Relaxed structures from a DFT study of these cases:
- a 2-atom Ag cluster on hydroxylated α-Al2O3(0001), with 15.3 bridging OH per nm²
- a single Ag adatom on hydroxylated α-Al2O3(0001), with 15.3 bridging OH per nm²
- a 3-atom Ag cluster on hydroxylated α-Al2O3(0001), with 15.3 bridging OH per nm²
- a 4-atom Ag cluster on hydroxylated α-Al2O3(0001), with 15.3 bridging OH per nm²
- a 5-atom Ag cluster on hydroxylated α-Al2O3(0001), with 15.3 bridging OH per nm²
- a 6-atom Ag cluster on hydroxylated α-Al2O3(0001), with 15.3 bridging OH per nm²

They can include metastable forms and reference structures, such as a clean host or a free molecule. Learned potentials proposed many of the starting structures, and made any amorphous part.

A slab (Ag3Al49H21O84, net moment 1 μB), relaxed in PBEsol with the first 35 atoms held:
157
Lattice="12.5758 0 0 -6.2879 10.891 0 0 0 26" pbc="T T F"
Al 0.001 0 2
Al 8.085 1.556 2
Al 3.594 3.112 2
Al -0.897 4.668 2
Al 7.187 6.224 2
Al 2.696 7.78 2
Al -1.796 9.336 2
O 11.002 0.59 2.137
O 1.299 1.069 2.137
O 3.871 1.453 2.137
O 6.511 2.146 2.137
O 9.383 2.625 2.137
O -0.621 3.009 2.137
O 2.019 3.702 2.137
O 4.892 4.181 2.137
O 7.464 4.565 2.137
O -2.472 5.258 2.137
O 0.401 5.737 2.137
O 2.972 6.121 2.137
O 5.612 6.814 2.137
O -4.091 7.293 2.137
O -1.519 7.677 2.137
O 1.121 8.369 2.137
O 3.994 8.848 2.137
O 6.565 9.233 2.137
O -3.37 9.925 2.137
O -0.498 10.404 2.137
O 2.074 10.788 2.137
Al 5.39 1.038 3.002
Al 0.899 2.594 3.002
Al 8.984 4.149 3.002
Al 4.492 5.705 3.002
Al 0.001 7.261 3.002
Al -4.49 8.817 3.002
Al 3.594 10.373 3.002
Al 2.696 0.519 3.293
Al 10.78 2.074 3.293
Al 6.289 3.631 3.293
Al 1.799 5.187 3.292
Al -2.695 6.744 3.292
Al 5.39 8.299 3.292
Al 0.899 9.855 3.294
O 4.275 0.067 4.29
O 6.788 0.557 4.289
O 9.6 0.934 4.289
O -0.217 1.624 4.29
O 2.297 2.113 4.287
O 5.11 2.488 4.288
O 7.868 3.18 4.292
O 10.38 3.672 4.29
O 0.619 4.045 4.287
O 3.376 4.734 4.289
O 5.89 5.224 4.286
O 8.704 5.6 4.291
O -1.117 6.29 4.292
O 1.396 6.78 4.288
O 4.209 7.155 4.287
O 6.968 7.847 4.287
O -3.093 8.336 4.288
O -0.283 8.71 4.292
O 2.476 9.402 4.29
O 4.99 9.893 4.287
O -4.772 10.268 4.287
Al 8.086 1.555 5.167
Al 3.597 3.109 5.166
Al -0.895 4.666 5.154
Al 7.186 6.223 5.162
Al 2.697 7.778 5.165
Al -1.797 9.335 5.168
Al -6.287 10.889 5.165
Al 5.388 1.036 5.626
Al 0.901 2.59 5.621
Al 8.98 4.152 5.628
Al 4.489 5.703 5.623
Al -0.003 7.263 5.623
Al -4.496 8.82 5.623
Al 3.589 10.373 5.624
O 8.362 0.124 6.483
O 11.184 0.478 6.486
O 1.112 0.962 6.483
O 3.869 1.676 6.481
O 6.696 2.033 6.489
O 9.199 2.523 6.489
O -0.626 3.23 6.474
O 2.205 3.588 6.484
O 4.707 4.074 6.484
O 7.461 4.789 6.483
O -2.287 5.15 6.508
O 0.216 5.628 6.484
O 2.97 6.345 6.479
O 5.793 6.7 6.482
O 8.291 7.186 6.476
O -1.524 7.892 6.492
O 1.304 8.255 6.489
O 3.806 8.742 6.482
O 6.561 9.458 6.478
O -3.183 9.812 6.483
O -0.683 10.294 6.488
Al 2.696 0.515 7.411
Al 10.778 2.068 7.409
Al 6.289 3.628 7.415
Al 1.811 5.185 7.408
Al -2.718 6.751 7.41
Al 5.389 8.296 7.407
Al 0.904 9.852 7.412
Al -0.898 4.664 7.724
Al 7.154 6.241 7.745
Al 12.551 0.018 7.751
Al 8.06 1.578 7.755
Al 3.572 3.129 7.752
Al 2.674 7.801 7.752
Al -1.816 9.356 7.758
O 6.932 0.435 8.644
O 9.608 1.099 8.603
O 2.438 1.994 8.642
O 5.115 2.636 8.598
O 0.639 4.188 8.584
O 6.03 5.106 8.644
O 8.704 5.775 8.617
O 1.537 6.663 8.638
H -0.497 6.883 8.626
O 4.217 7.304 8.592
O 6.761 7.774 8.648
O -2.968 8.224 8.611
O -0.269 8.85 8.596
O 5.13 9.774 8.641
O -4.768 10.419 8.594
H 4.835 0.618 8.678
O -0.419 1.553 8.653
H 0.356 2.165 8.662
O 7.662 3.105 8.662
O -2.026 3.568 8.668
H 8.421 3.734 8.695
O 3.178 4.662 8.657
H 3.945 5.283 8.673
O -1.25 6.23 8.652
H 7.525 8.4 8.656
O 2.278 9.329 8.66
H 3.048 9.947 8.676
O -2.216 10.883 8.662
H 7.363 0.122 9.457
H 9.766 1.391 9.512
H 2.869 1.679 9.455
H 5.287 2.922 9.505
H -1.567 3.21 9.45
H 0.819 4.403 9.51
H 6.461 4.812 9.464
H 8.755 6.117 9.536
H 1.953 6.349 9.459
H 4.395 7.576 9.503
H -2.781 8.01 9.545
H -0.112 9.12 9.511
H 5.562 9.46 9.453
H -4.6 10.688 9.508
Ag -1.696 5.779 10.734
Ag -3.576 6.922 12.18
Ag -1.893 5.011 13.173

A slab (Ag3Al49H21O84, net moment 1 μB), relaxed in rev-vdW-DF2 with the first 35 atoms held:
157
Lattice="12.5758 0 0 -6.2879 10.891 0 0 0 26" pbc="T T F"
Al 0.001 0 2
Al 8.085 1.556 2
Al 3.594 3.112 2
Al -0.897 4.668 2
Al 7.187 6.224 2
Al 2.696 7.78 2
Al -1.796 9.336 2
O 11.002 0.59 2.137
O 1.299 1.069 2.137
O 3.871 1.453 2.137
O 6.511 2.146 2.137
O 9.383 2.625 2.137
O -0.621 3.009 2.137
O 2.019 3.702 2.137
O 4.892 4.181 2.137
O 7.464 4.565 2.137
O -2.472 5.258 2.137
O 0.401 5.737 2.137
O 2.972 6.121 2.137
O 5.612 6.814 2.137
O -4.091 7.293 2.137
O -1.519 7.677 2.137
O 1.121 8.369 2.137
O 3.994 8.848 2.137
O 6.565 9.233 2.137
O -3.37 9.925 2.137
O -0.498 10.404 2.137
O 2.074 10.788 2.137
Al 5.39 1.038 3.002
Al 0.899 2.594 3.002
Al 8.984 4.149 3.002
Al 4.492 5.705 3.002
Al 0.001 7.261 3.002
Al -4.49 8.817 3.002
Al 3.594 10.373 3.002
Al 2.696 0.519 3.301
Al 10.78 2.074 3.301
Al 6.289 3.631 3.301
Al 1.799 5.187 3.3
Al -2.695 6.744 3.3
Al 5.39 8.299 3.3
Al 0.899 9.855 3.302
O 4.274 0.067 4.3
O 6.789 0.557 4.299
O 9.599 0.935 4.299
O -0.218 1.623 4.3
O 2.298 2.113 4.297
O 5.109 2.489 4.298
O 7.868 3.178 4.302
O 10.382 3.671 4.3
O 0.618 4.046 4.297
O 3.376 4.733 4.3
O 5.891 5.224 4.296
O 8.703 5.601 4.3
O -1.118 6.289 4.302
O 1.398 6.78 4.299
O 4.208 7.157 4.297
O 6.968 7.846 4.296
O -3.091 8.336 4.297
O -0.284 8.712 4.301
O 2.476 9.401 4.3
O 4.991 9.893 4.297
O -4.774 10.27 4.297
Al 8.086 1.555 5.182
Al 3.597 3.109 5.181
Al -0.895 4.667 5.169
Al 7.186 6.223 5.175
Al 2.697 7.778 5.18
Al -1.798 9.336 5.181
Al -6.288 10.889 5.179
Al 5.389 1.037 5.643
Al 0.901 2.59 5.638
Al 8.979 4.151 5.644
Al 4.489 5.703 5.639
Al -0.002 7.263 5.639
Al -4.495 8.821 5.638
Al 3.589 10.372 5.641
O 8.361 0.121 6.505
O 11.183 0.479 6.506
O 1.114 0.963 6.505
O 3.868 1.674 6.504
O 6.695 2.035 6.509
O 9.201 2.523 6.508
O -0.626 3.229 6.495
O 2.205 3.59 6.504
O 4.709 4.074 6.506
O 7.46 4.787 6.504
O -2.288 5.151 6.526
O 0.217 5.629 6.506
O 2.969 6.343 6.501
O 5.793 6.702 6.501
O 8.294 7.186 6.494
O -1.524 7.89 6.513
O 1.303 8.257 6.509
O 3.808 8.742 6.504
O 6.56 9.456 6.5
O -3.184 9.816 6.5
O -0.681 10.295 6.508
Al 2.697 0.515 7.438
Al 10.778 2.068 7.435
Al 6.29 3.628 7.443
Al 1.81 5.185 7.435
Al -2.716 6.75 7.434
Al 5.39 8.296 7.435
Al 0.904 9.853 7.441
Al -0.899 4.665 7.75
Al 12.552 0.018 7.777
Al 8.061 1.578 7.781
Al 3.573 3.129 7.778
Al 7.156 6.241 7.768
Al 2.675 7.801 7.779
Al -1.815 9.357 7.781
O 9.608 1.098 8.632
O 5.115 2.639 8.629
O 0.636 4.192 8.613
O 8.704 5.775 8.642
O 4.217 7.306 8.623
O -2.969 8.229 8.636
O -0.273 8.854 8.629
O -4.768 10.42 8.625
O 6.926 0.442 8.67
H 4.832 0.614 8.721
O -0.418 1.55 8.683
O 2.432 2.001 8.668
H 0.353 2.16 8.704
O 7.664 3.103 8.693
O -2.036 3.572 8.688
H 8.421 3.729 8.74
O 3.177 4.659 8.688
O 6.026 5.113 8.669
H 3.942 5.278 8.717
O -1.254 6.229 8.684
O 1.532 6.669 8.665
H -0.499 6.874 8.657
O 6.764 7.771 8.677
H 7.523 8.397 8.697
O 2.278 9.326 8.691
O 5.125 9.78 8.667
H 3.044 9.943 8.72
O -2.216 10.88 8.692
H 7.313 0.16 9.514
H 9.768 1.362 9.549
H 2.819 1.714 9.511
H 5.286 2.899 9.544
H -1.622 3.24 9.503
H 0.825 4.378 9.544
H 6.416 4.847 9.518
H 1.909 6.382 9.513
H 4.395 7.551 9.542
H -0.117 9.106 9.55
H 5.513 9.496 9.51
H -4.602 10.662 9.546
H 8.748 6.103 9.563
H -2.789 8.043 9.576
Ag -1.655 5.803 10.823
Ag -3.634 6.95 12.235
Ag -1.962 4.935 13.258

A slab (Ag4Al49H21O84), relaxed in r2SCAN+rVV10 with the first 35 atoms held:
158
Lattice="12.5758 0 0 -6.2879 10.891 0 0 0 26" pbc="T T F"
Al 0.001 0 2
Al 8.085 1.556 2
Al 3.594 3.112 2
Al -0.897 4.668 2
Al 7.187 6.224 2
Al 2.696 7.78 2
Al -1.796 9.336 2
O 11.002 0.59 2.137
O 1.299 1.069 2.137
O 3.871 1.453 2.137
O 6.511 2.146 2.137
O 9.383 2.625 2.137
O -0.621 3.009 2.137
O 2.019 3.702 2.137
O 4.892 4.181 2.137
O 7.464 4.565 2.137
O -2.472 5.258 2.137
O 0.401 5.737 2.137
O 2.972 6.121 2.137
O 5.612 6.814 2.137
O -4.091 7.293 2.137
O -1.519 7.677 2.137
O 1.121 8.369 2.137
O 3.994 8.848 2.137
O 6.565 9.233 2.137
O -3.37 9.925 2.137
O -0.498 10.404 2.137
O 2.074 10.788 2.137
Al 5.39 1.038 3.002
Al 0.899 2.594 3.002
Al 8.984 4.149 3.002
Al 4.492 5.705 3.002
Al 0.001 7.261 3.002
Al -4.49 8.817 3.002
Al 3.594 10.373 3.002
Al 2.696 0.519 3.279
Al 10.78 2.074 3.277
Al 6.289 3.631 3.279
Al 1.797 5.188 3.278
Al -2.694 6.743 3.278
Al 5.39 8.298 3.28
Al 0.899 9.853 3.278
O 4.275 0.065 4.282
O 6.785 0.564 4.276
O 9.6 0.933 4.278
O -0.212 1.619 4.279
O 2.298 2.114 4.28
O 5.106 2.49 4.282
O 7.866 3.176 4.279
O 10.382 3.669 4.274
O 0.615 4.043 4.276
O 3.378 4.731 4.281
O 5.891 5.227 4.28
O 8.694 5.6 4.277
O -1.111 6.291 4.274
O 1.401 6.783 4.275
O 4.208 7.155 4.28
O 6.969 7.846 4.282
O -3.093 8.339 4.279
O -0.284 8.714 4.278
O 2.48 9.398 4.276
O 4.992 9.895 4.28
O -4.775 10.269 4.282
Al 8.086 1.553 5.145
Al -0.898 4.668 5.144
Al 0.001 -0.001 5.153
Al 3.594 3.111 5.155
Al 7.186 6.223 5.156
Al 2.695 7.779 5.151
Al -1.794 9.334 5.156
Al 5.387 1.038 5.612
Al 0.898 2.594 5.608
Al 8.981 4.152 5.608
Al 4.489 5.706 5.611
Al -0.002 7.26 5.608
Al -4.493 8.818 5.613
Al 3.592 10.376 5.612
O 8.341 0.111 6.439
O -2.282 5.16 6.437
O 11.201 0.484 6.471
O 1.114 0.969 6.483
O 3.873 1.678 6.471
O 6.688 2.038 6.486
O 9.184 2.515 6.458
O -0.618 3.225 6.46
O 2.203 3.584 6.473
O 4.705 4.077 6.471
O 7.464 4.78 6.476
O 0.219 5.629 6.461
O 2.973 6.34 6.468
O 5.796 6.698 6.473
O 8.296 7.186 6.468
O -1.517 7.902 6.463
O 1.304 8.251 6.464
O 3.807 8.745 6.468
O 6.565 9.457 6.471
O -3.187 9.812 6.473
O -0.685 10.301 6.471
Al 2.704 0.516 7.396
Al 10.777 2.087 7.385
Al 6.28 3.634 7.395
Al 1.797 5.177 7.399
Al -2.691 6.74 7.386
Al 5.388 8.296 7.394
Al 0.9 9.846 7.39
Al -0.01 0.017 7.723
Al 8.059 1.558 7.708
Al 3.572 3.129 7.726
Al -0.911 4.696 7.705
Al 7.169 6.25 7.731
Al 2.667 7.78 7.719
Al -1.814 9.351 7.73
O 9.617 1.121 8.488
O 10.497 3.583 8.505
O 6.956 0.441 8.623
O 2.451 1.997 8.619
O 5.118 2.663 8.585
H 8.445 3.721 8.577
O 0.616 4.199 8.565
O 3.172 4.649 8.632
O 6.049 5.108 8.617
O 8.711 5.765 8.56
O -1.321 6.207 8.617
O 1.539 6.656 8.606
O 4.213 7.327 8.571
O 6.755 7.771 8.63
O -2.946 8.221 8.605
O -0.271 8.879 8.572
O 2.273 9.304 8.617
O 5.125 9.801 8.609
H 3.06 9.869 8.621
O -4.764 10.429 8.573
O -2.216 10.874 8.635
H 4.829 0.591 8.668
O -0.404 1.542 8.687
H 0.337 2.179 8.675
O 7.7 3.094 8.673
H 3.919 5.271 8.655
H -0.572 6.825 8.662
H 7.511 8.382 8.66
H 9.805 0.781 9.373
H 2.849 1.714 9.446
H -2.582 7.933 9.446
H 7.347 0.174 9.465
H 5.233 2.967 9.486
H -1.961 3.489 9.464
H 0.724 4.442 9.486
H 6.435 4.855 9.459
H 8.925 5.923 9.482
H 1.901 6.386 9.453
H 4.364 7.577 9.483
H -0.1 9.134 9.479
H 5.466 9.525 9.465
H -4.578 10.653 9.484
Ag 8.724 2.523 10.938
Ag 11.282 1.726 10.961
Ag 3.033 10.853 11.634
Ag -1.928 4.243 11.768

A slab (Ag4Al49H21O84), relaxed in r2SCAN+rVV10 with the first 35 atoms held:
158
Lattice="12.5758 0 0 -6.2879 10.891 0 0 0 26" pbc="T T F"
Al 0.001 0 2
Al 8.085 1.556 2
Al 3.594 3.112 2
Al -0.897 4.668 2
Al 7.187 6.224 2
Al 2.696 7.78 2
Al -1.796 9.336 2
O 11.002 0.59 2.137
O 1.299 1.069 2.137
O 3.871 1.453 2.137
O 6.511 2.146 2.137
O 9.383 2.625 2.137
O -0.621 3.009 2.137
O 2.019 3.702 2.137
O 4.892 4.181 2.137
O 7.464 4.565 2.137
O -2.472 5.258 2.137
O 0.401 5.737 2.137
O 2.972 6.121 2.137
O 5.612 6.814 2.137
O -4.091 7.293 2.137
O -1.519 7.677 2.137
O 1.121 8.369 2.137
O 3.994 8.848 2.137
O 6.565 9.233 2.137
O -3.37 9.925 2.137
O -0.498 10.404 2.137
O 2.074 10.788 2.137
Al 5.39 1.038 3.002
Al 0.899 2.594 3.002
Al 8.984 4.149 3.002
Al 4.492 5.705 3.002
Al 0.001 7.261 3.002
Al -4.49 8.817 3.002
Al 3.594 10.373 3.002
Al 2.696 0.519 3.28
Al 10.78 2.074 3.279
Al 6.289 3.63 3.279
Al 1.797 5.186 3.278
Al -2.695 6.742 3.278
Al 5.391 8.3 3.278
Al 0.899 9.856 3.278
O 4.277 0.064 4.282
O 6.788 0.557 4.279
O 9.597 0.934 4.278
O -0.214 1.624 4.281
O 2.298 2.12 4.281
O 5.106 2.489 4.279
O 7.868 3.174 4.281
O 10.381 3.669 4.278
O 0.614 4.048 4.283
O 3.376 4.732 4.283
O 5.889 5.226 4.277
O 8.697 5.599 4.278
O -1.115 6.287 4.279
O 1.4 6.782 4.277
O 4.207 7.155 4.275
O 6.97 7.845 4.278
O -3.092 8.337 4.277
O -0.287 8.71 4.28
O 2.481 9.402 4.276
O 4.996 9.899 4.275
O -4.773 10.27 4.277
Al 2.696 7.782 5.14
Al 0.006 0.003 5.155
Al 8.085 1.553 5.16
Al 3.598 3.108 5.155
Al -0.904 4.665 5.153
Al 7.187 6.221 5.152
Al -1.799 9.332 5.155
Al 5.389 1.03 5.615
Al 0.897 2.597 5.615
Al 8.974 4.143 5.613
Al 4.493 5.705 5.604
Al -0.006 7.266 5.604
Al -4.491 8.818 5.607
Al 3.598 10.382 5.608
O 8.365 0.12 6.462
O 11.191 0.483 6.47
O 1.12 0.969 6.471
O 3.87 1.676 6.469
O 6.691 2.026 6.47
O 9.193 2.518 6.473
O -0.617 3.24 6.474
O 2.198 3.599 6.485
O 4.698 4.075 6.472
O 7.454 4.784 6.464
O -2.294 5.141 6.467
O 0.205 5.645 6.473
O 2.981 6.346 6.468
O 5.793 6.703 6.463
O 8.289 7.184 6.46
O -1.526 7.885 6.474
O 1.313 8.261 6.456
O 3.828 8.747 6.45
O 6.575 9.464 6.462
O -3.182 9.808 6.465
O -0.681 10.283 6.472
Al 2.706 0.511 7.397
Al 10.778 2.075 7.403
Al 6.288 3.619 7.395
Al 1.785 5.205 7.379
Al -2.729 6.725 7.39
Al 5.418 8.311 7.387
Al 0.915 9.849 7.388
Al -0.013 0.032 7.728
Al 8.057 1.563 7.739
Al 3.566 3.127 7.728
Al -0.924 4.691 7.724
Al 7.144 6.237 7.724
Al 2.74 7.817 7.695
Al -1.808 9.335 7.723
O 6.918 0.417 8.588
O 9.604 1.095 8.57
O -0.42 1.549 8.633
O 2.451 2.003 8.622
O 5.105 2.656 8.57
O 7.648 3.088 8.632
O -2.046 3.557 8.609
O 0.625 4.266 8.593
O 3.199 4.698 8.623
O 6.008 5.11 8.597
H 4 5.256 8.562
O 8.671 5.751 8.564
O 1.603 6.705 8.609
O 4.25 7.335 8.567
O 6.774 7.77 8.619
O -2.962 8.222 8.594
H 7.54 8.369 8.64
O -0.259 8.798 8.587
O 2.284 9.312 8.599
O 5.149 9.786 8.604
O -4.76 10.441 8.569
O -2.205 10.858 8.625
H 4.843 0.574 8.655
H 0.333 2.161 8.674
H 8.399 3.705 8.664
O -1.401 6.178 8.655
H 0.815 7.264 8.702
H 3.007 9.956 8.675
H -0.819 6.937 8.767
H 5.52 9.516 9.448
H 7.161 0.159 9.489
H 9.762 1.295 9.493
H 2.831 1.727 9.461
H 5.298 2.851 9.487
H -1.684 3.287 9.457
H 0.726 4.6 9.489
H 6.35 4.857 9.458
H 8.867 5.978 9.473
H 4.381 7.628 9.472
H -2.68 8.017 9.489
H -0.142 9.106 9.509
H -4.592 10.676 9.482
Ag 2.6 5.956 10.591
Ag -0.285 10.066 11.7
Ag 1.423 8.124 11.757
Ag 2.95 6.363 13.105

A slab (Ag4Al49H21O84), relaxed in r2SCAN+rVV10 with the first 35 atoms held:
158
Lattice="12.5758 0 0 -6.2879 10.891 0 0 0 26" pbc="T T F"
Al 0.001 0 2
Al 8.085 1.556 2
Al 3.594 3.112 2
Al -0.897 4.668 2
Al 7.187 6.224 2
Al 2.696 7.78 2
Al -1.796 9.336 2
O 11.002 0.59 2.137
O 1.299 1.069 2.137
O 3.871 1.453 2.137
O 6.511 2.146 2.137
O 9.383 2.625 2.137
O -0.621 3.009 2.137
O 2.019 3.702 2.137
O 4.892 4.181 2.137
O 7.464 4.565 2.137
O -2.472 5.258 2.137
O 0.401 5.737 2.137
O 2.972 6.121 2.137
O 5.612 6.814 2.137
O -4.091 7.293 2.137
O -1.519 7.677 2.137
O 1.121 8.369 2.137
O 3.994 8.848 2.137
O 6.565 9.233 2.137
O -3.37 9.925 2.137
O -0.498 10.404 2.137
O 2.074 10.788 2.137
Al 5.39 1.038 3.002
Al 0.899 2.594 3.002
Al 8.984 4.149 3.002
Al 4.492 5.705 3.002
Al 0.001 7.261 3.002
Al -4.49 8.817 3.002
Al 3.594 10.373 3.002
Al 2.696 0.519 3.281
Al 10.78 2.076 3.281
Al 6.288 3.631 3.279
Al 1.797 5.187 3.284
Al -2.693 6.742 3.281
Al 5.391 8.297 3.28
Al 0.899 9.854 3.281
O 4.276 0.065 4.281
O 6.787 0.559 4.274
O 9.597 0.931 4.277
O -0.215 1.621 4.282
O 2.295 2.115 4.281
O 5.103 2.488 4.277
O 7.867 3.178 4.273
O 10.385 3.671 4.278
O 0.613 4.044 4.284
O 3.375 4.733 4.282
O 5.889 5.226 4.275
O 8.7 5.6 4.277
O -1.112 6.289 4.283
O 1.399 6.785 4.285
O 4.207 7.156 4.279
O 6.972 7.844 4.277
O -3.09 8.339 4.278
O -0.28 8.711 4.283
O 2.478 9.399 4.28
O 4.99 9.895 4.278
O -4.772 10.27 4.276
Al 8.082 1.557 5.139
Al 7.187 6.221 5.149
Al -6.285 10.888 5.143
Al 3.593 3.11 5.154
Al -0.898 4.668 5.157
Al 2.698 7.78 5.154
Al -1.793 9.333 5.152
Al 5.383 1.038 5.61
Al 0.896 2.593 5.616
Al 8.98 4.154 5.609
Al 4.488 5.703 5.611
Al 0.001 7.261 5.619
Al -4.488 8.814 5.61
Al 3.591 10.376 5.609
O 9.19 2.518 6.443
O 6.564 9.454 6.443
O 8.351 0.11 6.458
O 11.192 0.489 6.468
O 1.111 0.965 6.478
O 3.866 1.675 6.466
O 6.69 2.037 6.454
O -0.622 3.221 6.481
O 2.201 3.588 6.473
O 4.702 4.074 6.464
O 7.46 4.788 6.458
O -2.284 5.144 6.467
O 0.216 5.629 6.474
O 2.969 6.344 6.468
O 5.797 6.698 6.458
O 8.304 7.184 6.461
O -1.516 7.899 6.47
O 1.306 8.26 6.491
O 3.8 8.742 6.463
O -3.182 9.812 6.466
O -0.684 10.299 6.468
Al 2.703 0.515 7.397
Al 10.761 2.075 7.385
Al 6.285 3.631 7.386
Al 1.799 5.183 7.396
Al -2.691 6.737 7.394
Al 5.395 8.288 7.376
Al 0.89 9.857 7.398
Al 12.569 0.002 7.704
Al 8.05 1.58 7.695
Al 3.57 3.13 7.729
Al -0.917 4.681 7.735
Al 7.168 6.241 7.719
Al 2.685 7.789 7.729
Al -1.816 9.351 7.723
O 9.594 1.107 8.524
O 5.131 9.776 8.546
H 3.061 9.965 8.522
O 6.936 0.45 8.598
H 4.824 0.601 8.649
O 2.443 1.995 8.615
O 5.113 2.653 8.565
O 7.657 3.095 8.611
O 10.515 3.548 8.584
H 8.407 3.713 8.642
O 0.623 4.208 8.581
O 3.171 4.653 8.629
O 6.034 5.113 8.598
O 8.705 5.766 8.569
O -1.321 6.202 8.635
O 1.558 6.672 8.629
O 4.225 7.325 8.571
O 6.763 7.763 8.608
O -2.94 8.221 8.611
O -0.27 8.891 8.589
O -4.761 10.421 8.551
O -2.214 10.874 8.628
O -0.407 1.512 8.693
H 0.344 2.137 8.704
H 3.927 5.266 8.655
H -0.568 6.816 8.672
H 7.507 8.386 8.651
O 2.32 9.341 8.657
H 2.821 1.705 9.448
H 6.397 4.849 9.447
H 1.963 6.374 9.447
H -2.564 7.944 9.45
H 5.418 9.5 9.433
H 7.288 0.277 9.479
H 9.616 1.367 9.461
H 5.294 2.888 9.475
H -1.858 3.313 9.493
H 0.777 4.472 9.488
H 8.859 6.02 9.479
H 4.43 7.57 9.479
H -0.154 9.209 9.485
H -4.604 10.557 9.486
Ag 11.472 0.734 10.87
Ag 3.165 9.903 10.986
Ag 9.026 1.587 11.728
Ag 5.626 9.065 11.732

A slab (Ag4Al49H21O84), relaxed in r2SCAN+rVV10 with the first 35 atoms held:
158
Lattice="12.5758 0 0 -6.2879 10.891 0 0 0 26" pbc="T T F"
Al 0.001 0 2
Al 8.085 1.556 2
Al 3.594 3.112 2
Al -0.897 4.668 2
Al 7.187 6.224 2
Al 2.696 7.78 2
Al -1.796 9.336 2
O 11.002 0.59 2.137
O 1.299 1.069 2.137
O 3.871 1.453 2.137
O 6.511 2.146 2.137
O 9.383 2.625 2.137
O -0.621 3.009 2.137
O 2.019 3.702 2.137
O 4.892 4.181 2.137
O 7.464 4.565 2.137
O -2.472 5.258 2.137
O 0.401 5.737 2.137
O 2.972 6.121 2.137
O 5.612 6.814 2.137
O -4.091 7.293 2.137
O -1.519 7.677 2.137
O 1.121 8.369 2.137
O 3.994 8.848 2.137
O 6.565 9.233 2.137
O -3.37 9.925 2.137
O -0.498 10.404 2.137
O 2.074 10.788 2.137
Al 5.39 1.038 3.002
Al 0.899 2.594 3.002
Al 8.984 4.149 3.002
Al 4.492 5.705 3.002
Al 0.001 7.261 3.002
Al -4.49 8.817 3.002
Al 3.594 10.373 3.002
Al 2.696 0.519 3.279
Al 10.779 2.074 3.279
Al 6.289 3.631 3.278
Al 1.798 5.188 3.278
Al -2.694 6.743 3.278
Al 5.39 8.298 3.281
Al 0.899 9.854 3.28
O 4.276 0.063 4.281
O 6.789 0.557 4.277
O 9.599 0.93 4.279
O -0.216 1.619 4.282
O 2.296 2.112 4.275
O 5.105 2.486 4.276
O 7.867 3.178 4.275
O 10.381 3.674 4.276
O 0.614 4.045 4.276
O 3.379 4.734 4.276
O 5.891 5.228 4.277
O 8.699 5.602 4.278
O -1.112 6.292 4.274
O 1.4 6.784 4.279
O 4.209 7.157 4.279
O 6.971 7.846 4.282
O -3.091 8.337 4.282
O -0.285 8.711 4.283
O 2.48 9.4 4.282
O 4.993 9.896 4.284
O -4.774 10.268 4.283
Al 8.084 1.556 5.149
Al 3.595 3.11 5.148
Al -0.898 4.672 5.14
Al 7.187 6.221 5.152
Al 2.698 7.779 5.157
Al -1.795 9.334 5.156
Al -6.285 10.889 5.156
Al 5.387 1.034 5.611
Al 0.897 2.594 5.606
Al 8.983 4.153 5.61
Al 4.49 5.705 5.609
Al 0.001 7.264 5.61
Al -4.494 8.816 5.613
Al 3.59 10.372 5.615
O 9.186 2.51 6.443
O 2.213 3.588 6.447
O 8.362 0.118 6.469
O 11.186 0.479 6.489
O 1.107 0.966 6.479
O 3.868 1.671 6.463
O 6.69 2.029 6.464
O -0.632 3.223 6.45
O 4.709 4.073 6.459
O 7.464 4.788 6.463
O -2.278 5.172 6.453
O 0.212 5.633 6.461
O 2.973 6.346 6.461
O 5.796 6.7 6.468
O 8.297 7.188 6.47
O -1.515 7.889 6.481
O 1.306 8.256 6.472
O 3.808 8.744 6.472
O 6.563 9.456 6.47
O -3.184 9.807 6.472
O -0.683 10.294 6.47
Al 2.702 0.514 7.395
Al 10.761 2.074 7.385
Al 6.283 3.624 7.385
Al 1.81 5.184 7.38
Al -2.702 6.74 7.389
Al 5.387 8.294 7.395
Al 0.904 9.85 7.398
Al 12.559 0.01 7.731
Al 8.061 1.573 7.718
Al 3.573 3.129 7.716
Al -0.896 4.675 7.696
Al 7.16 6.24 7.723
Al 2.67 7.793 7.736
Al -1.81 9.353 7.728
O 10.497 3.572 8.483
O 0.648 4.189 8.499
O 6.941 0.443 8.613
O 9.605 1.125 8.588
O 2.435 2.002 8.594
H 0.38 2.164 8.557
O 5.108 2.651 8.567
O 7.656 3.1 8.611
H 8.385 3.741 8.607
O 3.174 4.65 8.613
O 6.04 5.108 8.61
O 8.71 5.766 8.57
O 1.533 6.659 8.597
O 4.216 7.322 8.569
O 6.763 7.762 8.63
O -2.936 8.21 8.609
H 7.515 8.377 8.649
O -0.275 8.876 8.582
O 2.272 9.317 8.635
O 5.144 9.784 8.624
O -4.763 10.428 8.574
O -2.221 10.871 8.633
H 4.814 0.602 8.667
O -0.382 1.559 8.663
H 3.925 5.265 8.656
O -1.287 6.179 8.698
H -0.525 6.793 8.677
H 3.026 9.929 8.671
H 7.332 0.179 9.449
H 10.351 3.502 9.44
H 0.868 4.277 9.439
H 6.421 4.825 9.446
H 9.713 1.437 9.495
H 2.768 1.776 9.466
H 5.265 2.913 9.474
H 8.836 5.986 9.495
H 1.83 6.357 9.461
H 4.376 7.54 9.486
H -2.581 7.956 9.463
H -0.107 9.155 9.482
H 5.528 9.482 9.451
H -4.571 10.666 9.481
Ag -0.577 2.508 10.905
Ag -1.077 5.138 10.949
Ag 9.537 3.389 11.665
Ag 1.328 4.234 11.789
